Relaxed structures from a DFT study of gaseous FeI2(CO); name: carbonyldiiodoiron

They can include metastable forms and fragments. An ion may have rearranged or come apart. Learned potentials proposed many of the starting structures.

The neutral form of FeI2(CO) (1 C, 1 Fe, 2 I and 1 O atoms, quintet), relaxed in ωB97X-D3(BJ):
5
pbc="F F F"
Fe -0.125 -0.787 -0.246
I 1.729 -1.22 -1.835
I -2.151 -1.515 0.986
C 0.188 1.232 0.382
O 0.359 2.289 0.713

The cation of FeI2(CO) (1 C, 1 Fe, 2 I and 1 O atoms, charge +1, quartet), relaxed in ωB97X-D3(BJ):
5
pbc="F F F"
Fe 0.049 -0.378 0.163
I 1.086 -2.097 -1.291
I -1.826 -1.982 -0.071
C 0.289 1.679 0.523
O 0.402 2.777 0.675

The anion of FeI2(CO) (1 C, 1 Fe, 2 I and 1 O atoms, charge -1, quartet), relaxed in ωB97X-D3(BJ):
5
pbc="F F F"
Fe -0.147 -0.415 -0.242
I 1.365 -1.207 -2.189
I -2.337 -1.504 0.608
C 0.39 1.088 0.634
O 0.73 2.038 1.19
